Relaxed crystal structures

Cr3BC (Cmcm), no spin, relaxed in r2SCAN:
{"group": "Cmcm", "cell": {"a": 2.87, "b": 9.089, "c": 6.947}, "sites": [["Cr", "4c", 0, 0.4138, 0.25], ["Cr", "8f", 0, 0.1414, 0.0608], ["B", "4c", 0, 0.7552, 0.25], ["C", "4b", 0, 0.5, 0]]}

Re3BC (P-3m1), relaxed in r2SCAN:
{"group": "P-3m1", "cell": {"a": 2.853, "c": 15.739}, "sites": [["Re", "2d", "1/3", "2/3", 0.1183], ["Re", "2d", "2/3", "1/3", 0.256], ["Re", "2d", "2/3", "1/3", 0.433], ["B", "2d", "2/3", "1/3", 0.0228], ["C", "2d", "1/3", "2/3", 0.3428]]}

ReOs3B (P63mc), relaxed in r2SCAN:
{"group": "P6_3mc", "cell": {"a": 2.803, "c": 18.631}, "sites": [["B", "2b", "2/3", "1/3", 0], ["Re", "2b", "1/3", "2/3", 0.081], ["Os", "2b", "2/3", "1/3", 0.1943], ["Os", "2b", "1/3", "2/3", 0.3091], ["Os", "2b", "2/3", "1/3", 0.4252]]}

ReOs3B (P-3m1), relaxed in r2SCAN:
{"group": "P-3m1", "cell": {"a": 2.782, "c": 18.777}, "sites": [["B", "2d", "2/3", "1/3", 0.0184], ["Re", "2d", "1/3", "2/3", 0.0997], ["Os", "2d", "2/3", "1/3", 0.2145], ["Os", "2d", "1/3", "2/3", 0.3292], ["Os", "2d", "2/3", "1/3", 0.4432]]}

Re3BC (P63mc), relaxed in r2SCAN:
{"group": "P6_3mc", "cell": {"a": 2.861, "c": 15.702}, "sites": [["Re", "2b", "1/3", "2/3", 0], ["C", "2b", "2/3", "1/3", 0.0885], ["Re", "2b", "1/3", "2/3", 0.1784], ["B", "2b", "2/3", "1/3", 0.2709], ["Re", "2b", "1/3", "2/3", 0.3642]]}
